Relaxed surfaces of PtAgF6 (P-1)

Miller indices refer to the conventional cell with roughly a = 5.7 Å, b = 5.7 Å, c = 5.4 Å, alpha = 56.7°, beta = 56.7°, gamma = 53.3°. A slab's termination, or an adsorbate's site, needn't be the most stable one. Unless it was free, the lattice is the bulk crystal's, which may come from another functional.

A (110) slab (4 Ag, 24 F and 4 Pt atoms), relaxed in r2SCAN:
32
Lattice="5.0436 0 0 0.0722 5.4836 0 0 0 29.5658" pbc="T T F"
F 4.034 0.448 7.252
F 0.744 3.889 8.109
F 1.448 1.015 8.187
Pt 4.965 0.029 8.854
Ag 2.456 2.761 8.902
F 3.508 4.524 9.516
F 4.231 1.656 9.592
F 0.927 5.079 10.5
F 1.785 2.359 11.173
F 3.411 0.297 12.106
F 4.245 2.899 12.17
Pt 2.692 1.942 12.825
Ag 0.217 4.685 12.793
F 1.138 0.98 13.468
F 1.969 3.586 13.538
F 3.587 1.529 14.483
F 4.543 4.297 15.083
F 1.117 2.24 16.028
F 1.948 4.846 16.097
Pt 0.395 3.884 16.741
Ag 2.869 1.141 16.773
F 3.885 2.926 17.396
F 4.646 0.045 17.46
F 1.301 3.467 18.393
F 2.159 0.748 19.065
F 3.897 4.169 19.974
F 4.622 1.3 20.051
Pt 3.091 0.313 20.712
Ag 0.629 3.065 20.664
F 1.637 4.811 21.378
F 2.342 1.937 21.457
F 4.094 5.376 22.314
